Relaxed structures from a DFT study of C2H6 adsorbed on fluorinated monoclinic ZrO2(-111), with 18.0 F per nm²

They can include metastable forms and reference structures, such as a clean host or a free molecule. Learned potentials proposed many of the starting structures, and made any amorphous part.

A slab (C2F48H6O48Zr36), relaxed in r2SCAN+rVV10 with the first 48 atoms held:
140
Lattice="11.9703 0 0 -4.9808 11.1149 0 0 0 32" pbc="T T F"
F 9.416 1.998 5.005
F 3.769 5.708 5.004
F -1.879 9.416 5
F 6.556 1.361 5.582
F 0.907 5.067 5.582
F 7.224 8.771 5.582
F 2.499 2.95 5.812
F 8.819 6.657 5.812
F 3.168 10.36 5.813
F -0.054 2.424 5.918
F 6.268 6.127 5.92
F 0.618 9.832 5.919
F 1.662 0.015 6.116
F 7.983 3.722 6.116
F 2.332 7.427 6.116
F 10.669 0.321 6.457
F 5.018 4.027 6.457
F -0.633 7.733 6.457
Zr 9.733 2.516 6.792
Zr 4.082 6.221 6.792
Zr -1.568 9.925 6.79
O 4.276 0.652 6.855
O -1.375 4.358 6.854
O 4.945 8.062 6.856
Zr 6.382 0.217 7.083
Zr 0.731 3.923 7.081
Zr 7.05 7.628 7.082
Zr 3.832 2.529 7.253
Zr -1.818 6.235 7.253
Zr 4.502 9.94 7.253
F 8.421 0.907 7.529
F 2.77 4.612 7.528
F -2.88 8.319 7.529
Zr 0.495 0.382 7.725
Zr 6.815 4.087 7.724
Zr 1.165 7.793 7.724
F 1.828 2.098 7.913
F 8.149 5.802 7.914
F 2.499 9.507 7.915
O 5.924 2.207 7.965
O 0.273 5.912 7.965
O 6.593 9.617 7.966
O -0.662 2.122 8.224
O 5.658 5.827 8.225
O 0.008 9.533 8.225
O 8.57 3.279 8.473
O 2.92 6.984 8.473
O -2.73 10.69 8.473
O 3.851 2.963 9.199
O -1.799 6.671 9.198
O 4.521 10.375 9.201
O 6.658 0.241 9.516
O 1.004 3.945 9.512
O 7.324 7.652 9.513
O 0.223 0.289 9.84
O 6.544 3.993 9.84
O 0.893 7.699 9.839
Zr 5.558 2.02 10.127
Zr -0.094 5.724 10.125
Zr 6.227 9.43 10.128
O 4.253 0.462 10.311
Zr -0.284 2.362 10.338
O -1.399 4.166 10.31
Zr 6.035 6.067 10.336
O 4.922 7.871 10.314
Zr 0.386 9.772 10.338
Zr 8.607 3.54 10.544
Zr 2.955 7.243 10.543
Zr -2.694 10.951 10.544
O 9.721 1.736 10.566
O 4.069 5.44 10.561
O -1.579 9.147 10.565
Zr 2.769 3.883 10.749
Zr -2.881 7.589 10.749
Zr 8.421 0.176 10.755
O 1.779 1.908 11.035
O 8.099 5.613 11.032
O 2.45 9.316 11.036
O 7.321 1.957 11.372
O 1.667 5.662 11.365
O -3.98 9.37 11.366
O 4.478 2.937 11.682
O -1.175 6.638 11.681
O 5.147 10.344 11.69
O -0.253 2.621 12.407
O 6.062 6.315 12.404
O 0.417 10.029 12.406
O 2.668 0.085 12.658
O 8.988 3.791 12.66
O 3.33 7.48 12.655
O 2.401 3.694 12.903
O -3.251 7.399 12.9
O 3.07 11.098 12.911
F 0.181 0.102 12.966
F 6.504 3.8 12.974
F 0.846 7.508 12.968
Zr 1.513 1.819 13.145
Zr 7.831 5.524 13.142
Zr 2.179 9.222 13.145
F 6.231 8.676 13.349
F 5.552 1.28 13.355
F -0.099 4.982 13.353
Zr 4.495 3.366 13.627
Zr -1.159 7.067 13.626
Zr 5.17 10.771 13.634
Zr 7.599 1.971 13.795
Zr 1.943 5.679 13.8
Zr -3.703 9.382 13.802
O 9.703 1.535 14.007
O 4.05 5.244 14.022
O -1.594 8.95 14.012
Zr -1.413 3.382 14.105
Zr 4.907 7.086 14.099
Zr -0.742 10.794 14.101
F 3.301 1.877 14.43
F -2.357 5.583 14.429
F 3.981 9.262 14.407
F 0.346 2.177 14.76
F 6.667 5.886 14.757
F 1.018 9.59 14.759
F 8.41 3.446 14.981
F 2.74 7.168 14.972
F -2.896 10.868 14.974
F 5.835 2.948 15.068
F 0.187 6.644 15.063
F 6.542 10.327 15.051
F 7.401 0.828 15.292
F 1.78 4.524 15.294
F 8.115 8.219 15.294
F 4.564 0.195 15.888
F -1.057 3.944 15.871
F 5.232 7.602 15.886
H 4.123 10.53 16.56
H 10.918 1.246 16.73
H 9.307 1.856 17.145
C 10.09 1.152 17.436
C 4.585 10.841 17.501
H 5.378 10.126 17.724
H 3.809 10.738 18.261
H 10.472 1.478 18.404

A slab (C2F48H6O48Zr36), relaxed in r2SCAN+rVV10 with the first 48 atoms held:
140
Lattice="11.9703 0 0 -4.9808 11.1149 0 0 0 32" pbc="T T F"
F 9.416 1.998 5.005
F 3.769 5.708 5.004
F -1.879 9.416 5
F 6.556 1.361 5.582
F 0.907 5.067 5.582
F 7.224 8.771 5.582
F 2.499 2.95 5.812
F 8.819 6.657 5.812
F 3.168 10.36 5.813
F -0.054 2.424 5.918
F 6.268 6.127 5.92
F 0.618 9.832 5.919
F 1.662 0.015 6.116
F 7.983 3.722 6.116
F 2.332 7.427 6.116
F 10.669 0.321 6.457
F 5.018 4.027 6.457
F -0.633 7.733 6.457
Zr 9.733 2.516 6.792
Zr 4.082 6.221 6.792
Zr -1.568 9.925 6.79
O 4.276 0.652 6.855
O -1.375 4.358 6.854
O 4.945 8.062 6.856
Zr 6.382 0.217 7.083
Zr 0.731 3.923 7.081
Zr 7.05 7.628 7.082
Zr 3.832 2.529 7.253
Zr -1.818 6.235 7.253
Zr 4.502 9.94 7.253
F 8.421 0.907 7.529
F 2.77 4.612 7.528
F -2.88 8.319 7.529
Zr 0.495 0.382 7.725
Zr 6.815 4.087 7.724
Zr 1.165 7.793 7.724
F 1.828 2.098 7.913
F 8.149 5.802 7.914
F 2.499 9.507 7.915
O 5.924 2.207 7.965
O 0.273 5.912 7.965
O 6.593 9.617 7.966
O -0.662 2.122 8.224
O 5.658 5.827 8.225
O 0.008 9.533 8.225
O 8.57 3.279 8.473
O 2.92 6.984 8.473
O -2.73 10.69 8.473
O 3.851 2.963 9.198
O -1.799 6.671 9.198
O 4.521 10.373 9.203
O 6.658 0.242 9.518
O 1.005 3.946 9.511
O 7.324 7.653 9.514
O 0.223 0.288 9.841
O 6.544 3.991 9.84
O 0.893 7.699 9.839
Zr 5.556 2.02 10.127
Zr -0.093 5.725 10.125
Zr 6.227 9.43 10.13
O 4.253 0.461 10.311
Zr -0.285 2.362 10.336
O -1.399 4.166 10.305
Zr 6.035 6.066 10.336
O 4.922 7.872 10.317
Zr 0.386 9.772 10.339
Zr 8.607 3.542 10.542
Zr 2.955 7.245 10.544
Zr -2.693 10.95 10.544
O 9.72 1.736 10.564
O 4.069 5.441 10.56
O -1.579 9.146 10.566
Zr 2.768 3.884 10.748
Zr -2.881 7.587 10.749
Zr 8.421 0.175 10.756
O 1.778 1.909 11.033
O 8.096 5.614 11.031
O 2.45 9.315 11.037
O 7.321 1.956 11.376
O 1.668 5.663 11.367
O -3.979 9.368 11.37
O 4.476 2.938 11.68
O -1.174 6.637 11.681
O 5.147 10.345 11.696
O -0.253 2.625 12.403
O 6.059 6.308 12.406
O 0.418 10.028 12.407
O 8.991 3.798 12.65
O 2.668 0.087 12.657
O 3.334 7.486 12.658
O 2.399 3.696 12.902
O -3.251 7.392 12.899
O 3.068 11.094 12.909
F 0.179 0.106 12.962
F 6.5 3.798 12.971
F 0.847 7.505 12.971
Zr 1.511 1.819 13.143
Zr 7.829 5.52 13.145
Zr 2.18 9.223 13.15
F 5.54 1.281 13.346
F 6.225 8.668 13.339
F -0.099 4.981 13.358
Zr 4.489 3.366 13.626
Zr -1.16 7.066 13.626
Zr 5.173 10.775 13.64
Zr 7.589 1.968 13.779
Zr 1.943 5.68 13.8
Zr -3.705 9.376 13.8
O 9.693 1.543 13.985
O 4.045 5.245 14.025
O -1.595 8.948 14.004
Zr -1.418 3.384 14.093
Zr 4.907 7.086 14.099
Zr -0.744 10.793 14.102
F 3.294 1.879 14.431
F -2.35 5.574 14.432
F 3.979 9.276 14.425
F 0.338 2.17 14.755
F 6.663 5.883 14.759
F 1.012 9.583 14.761
F 8.383 3.455 14.958
F 2.737 7.171 14.972
F 6.569 10.298 15.034
F -2.889 10.86 14.974
F 5.821 2.945 15.067
F 0.181 6.642 15.067
F 7.379 0.822 15.273
F 1.768 4.523 15.293
F 8.127 8.201 15.286
F 4.565 0.197 15.887
F -1.109 3.87 15.893
F 5.234 7.607 15.885
H 9.373 0.007 16.446
H 10.782 1.075 16.692
C 9.964 0.553 17.192
H 8.646 2.277 17.312
H 5.433 10.912 17.837
C 9.077 1.517 17.965
H 8.253 0.993 18.45
H 9.65 2.034 18.735

A slab (C2F48H6O48Zr36), relaxed in r2SCAN+rVV10 with the first 48 atoms held:
140
Lattice="11.9703 0 0 -4.9808 11.1149 0 0 0 32" pbc="T T F"
F 9.416 1.998 5.005
F 3.769 5.708 5.004
F -1.879 9.416 5
F 6.556 1.361 5.582
F 0.907 5.067 5.582
F 7.224 8.771 5.582
F 2.499 2.95 5.812
F 8.819 6.657 5.812
F 3.168 10.36 5.813
F -0.054 2.424 5.918
F 6.268 6.127 5.92
F 0.618 9.832 5.919
F 1.662 0.015 6.116
F 7.983 3.722 6.116
F 2.332 7.427 6.116
F 10.669 0.321 6.457
F 5.018 4.027 6.457
F -0.633 7.733 6.457
Zr 9.733 2.516 6.792
Zr 4.082 6.221 6.792
Zr -1.568 9.925 6.79
O 4.276 0.652 6.855
O -1.375 4.358 6.854
O 4.945 8.062 6.856
Zr 6.382 0.217 7.083
Zr 0.731 3.923 7.081
Zr 7.05 7.628 7.082
Zr 3.832 2.529 7.253
Zr -1.818 6.235 7.253
Zr 4.502 9.94 7.253
F 8.421 0.907 7.529
F 2.77 4.612 7.528
F -2.88 8.319 7.529
Zr 0.495 0.382 7.725
Zr 6.815 4.087 7.724
Zr 1.165 7.793 7.724
F 1.828 2.098 7.913
F 8.149 5.802 7.914
F 2.499 9.507 7.915
O 5.924 2.207 7.965
O 0.273 5.912 7.965
O 6.593 9.617 7.966
O -0.662 2.122 8.224
O 5.658 5.827 8.225
O 0.008 9.533 8.225
O 8.57 3.279 8.473
O 2.92 6.984 8.473
O -2.73 10.69 8.473
O 3.851 2.964 9.198
O -1.799 6.671 9.198
O 4.521 10.374 9.202
O 6.658 0.242 9.517
O 1.004 3.946 9.511
O 7.325 7.652 9.514
O 0.223 0.289 9.84
O 6.544 3.992 9.84
O 0.894 7.7 9.839
Zr 5.556 2.02 10.127
Zr -0.093 5.725 10.124
Zr 6.227 9.43 10.13
O 4.252 0.462 10.31
Zr -0.284 2.362 10.337
O -1.4 4.166 10.306
Zr 6.036 6.067 10.336
O 4.922 7.872 10.315
Zr 0.387 9.773 10.339
Zr 8.608 3.541 10.542
Zr 2.956 7.245 10.543
Zr -2.693 10.951 10.544
O 9.72 1.735 10.566
O 4.07 5.441 10.561
O -1.578 9.147 10.567
Zr 2.769 3.884 10.748
Zr -2.88 7.588 10.749
Zr 8.422 0.175 10.757
O 1.778 1.909 11.034
O 8.098 5.613 11.033
O 2.451 9.316 11.037
O 7.321 1.956 11.374
O 1.667 5.663 11.365
O -3.978 9.368 11.368
O 4.476 2.939 11.679
O -1.174 6.636 11.681
O 5.147 10.343 11.695
O -0.255 2.624 12.405
O 6.063 6.315 12.405
O 0.422 10.034 12.406
O 2.667 0.086 12.658
O 8.989 3.789 12.654
O 3.331 7.482 12.656
O 2.399 3.696 12.902
O -3.249 7.395 12.9
O 3.072 11.098 12.912
F 0.181 0.108 12.954
F 6.5 3.803 12.968
F 0.846 7.51 12.967
Zr 1.512 1.821 13.144
Zr 7.832 5.521 13.145
Zr 2.182 9.224 13.148
F 5.543 1.287 13.349
F 6.233 8.675 13.349
F -0.098 4.982 13.357
Zr 4.49 3.369 13.625
Zr -1.158 7.068 13.625
Zr 5.176 10.773 13.64
Zr 7.594 1.976 13.78
Zr 1.944 5.682 13.797
Zr -3.697 9.384 13.797
O 9.699 1.538 14.013
O 4.047 5.249 14.021
O -1.589 8.95 14.002
Zr -1.415 3.383 14.099
Zr 4.909 7.088 14.095
Zr -0.739 10.797 14.104
F 3.296 1.88 14.431
F -2.35 5.576 14.43
F 3.988 9.264 14.41
F 0.34 2.171 14.757
F 6.667 5.888 14.757
F 1.014 9.586 14.76
F 8.39 3.457 14.964
F 2.736 7.174 14.97
F 6.576 10.327 15.036
F -2.879 10.861 14.977
F 5.821 2.958 15.067
F 0.185 6.645 15.065
F 7.369 0.839 15.276
F 1.775 4.526 15.291
F 8.127 8.216 15.288
F 4.574 0.201 15.889
F -1.093 3.891 15.888
F 5.229 7.596 15.888
H 9.352 0.033 16.377
H 2.918 9.089 16.865
H 5.263 9.897 17.261
C 4.424 10.589 17.321
C 3.115 9.87 17.602
H 2.269 10.557 17.595
H 9.63 0.218 18.087
H 3.147 9.384 18.579

A slab (C2F48H6O48Zr36), relaxed in r2SCAN+rVV10 with the first 48 atoms held:
140
Lattice="11.9703 0 0 -4.9808 11.1149 0 0 0 32" pbc="T T F"
F 9.416 1.998 5.005
F 3.769 5.708 5.004
F -1.879 9.416 5
F 6.556 1.361 5.582
F 0.907 5.067 5.582
F 7.224 8.771 5.582
F 2.499 2.95 5.812
F 8.819 6.657 5.812
F 3.168 10.36 5.813
F -0.054 2.424 5.918
F 6.268 6.127 5.92
F 0.618 9.832 5.919
F 1.662 0.015 6.116
F 7.983 3.722 6.116
F 2.332 7.427 6.116
F 10.669 0.321 6.457
F 5.018 4.027 6.457
F -0.633 7.733 6.457
Zr 9.733 2.516 6.792
Zr 4.082 6.221 6.792
Zr -1.568 9.925 6.79
O 4.276 0.652 6.855
O -1.375 4.358 6.854
O 4.945 8.062 6.856
Zr 6.382 0.217 7.083
Zr 0.731 3.923 7.081
Zr 7.05 7.628 7.082
Zr 3.832 2.529 7.253
Zr -1.818 6.235 7.253
Zr 4.502 9.94 7.253
F 8.421 0.907 7.529
F 2.77 4.612 7.528
F -2.88 8.319 7.529
Zr 0.495 0.382 7.725
Zr 6.815 4.087 7.724
Zr 1.165 7.793 7.724
F 1.828 2.098 7.913
F 8.149 5.802 7.914
F 2.499 9.507 7.915
O 5.924 2.207 7.965
O 0.273 5.912 7.965
O 6.593 9.617 7.966
O -0.662 2.122 8.224
O 5.658 5.827 8.225
O 0.008 9.533 8.225
O 8.57 3.279 8.473
O 2.92 6.984 8.473
O -2.73 10.69 8.473
O 3.851 2.963 9.199
O -1.799 6.671 9.198
O 4.521 10.375 9.201
O 6.658 0.241 9.516
O 1.004 3.945 9.512
O 7.324 7.652 9.513
O 0.223 0.289 9.84
O 6.544 3.993 9.84
O 0.893 7.699 9.839
Zr 5.558 2.02 10.127
Zr -0.094 5.724 10.125
Zr 6.227 9.43 10.128
O 4.253 0.462 10.311
Zr -0.284 2.362 10.338
O -1.399 4.166 10.309
Zr 6.035 6.067 10.336
O 4.922 7.872 10.315
Zr 0.386 9.772 10.338
Zr 8.607 3.54 10.544
Zr 2.956 7.243 10.543
Zr -2.693 10.951 10.544
O 9.721 1.736 10.566
O 4.07 5.44 10.561
O -1.579 9.147 10.565
Zr 2.769 3.883 10.749
Zr -2.881 7.589 10.749
Zr 8.421 0.177 10.755
O 1.779 1.908 11.034
O 8.098 5.613 11.032
O 2.451 9.316 11.036
O 7.321 1.957 11.372
O 1.667 5.662 11.365
O -3.98 9.37 11.366
O 4.478 2.937 11.682
O -1.175 6.638 11.681
O 5.147 10.345 11.69
O -0.253 2.622 12.407
O 6.061 6.315 12.405
O 0.417 10.029 12.406
O 2.668 0.085 12.657
O 8.988 3.791 12.659
O 3.329 7.479 12.656
O 2.401 3.695 12.903
O -3.251 7.399 12.9
O 3.07 11.098 12.912
F 0.181 0.103 12.966
F 6.504 3.801 12.973
F 0.845 7.508 12.968
Zr 1.513 1.819 13.145
Zr 7.831 5.524 13.143
Zr 2.179 9.222 13.145
F 6.231 8.677 13.348
F 5.551 1.28 13.355
F -0.099 4.983 13.354
Zr 4.495 3.366 13.627
Zr -1.158 7.067 13.626
Zr 5.17 10.771 13.634
Zr 7.598 1.972 13.794
Zr 1.944 5.68 13.8
Zr -3.703 9.382 13.802
O 9.703 1.536 14.007
O 4.05 5.245 14.023
O -1.594 8.95 14.012
Zr -1.412 3.382 14.104
Zr 4.907 7.087 14.098
Zr -0.741 10.794 14.101
F 3.301 1.877 14.43
F -2.357 5.583 14.429
F 3.981 9.261 14.406
F 0.345 2.177 14.759
F 6.667 5.886 14.757
F 1.019 9.591 14.759
F 8.409 3.447 14.98
F 2.74 7.168 14.972
F -2.896 10.868 14.974
F 5.834 2.948 15.068
F 0.187 6.645 15.063
F 6.543 10.326 15.05
F 7.4 0.83 15.292
F 1.78 4.524 15.294
F 8.116 8.219 15.293
F 4.564 0.195 15.888
F -1.058 3.941 15.871
F 5.233 7.604 15.885
H 4.115 10.53 16.54
H 10.927 1.226 16.731
H 9.323 1.85 17.149
C 10.097 1.134 17.435
C 4.575 10.829 17.486
H 5.357 10.103 17.711
H 3.792 10.73 18.24
H 10.481 1.446 18.407
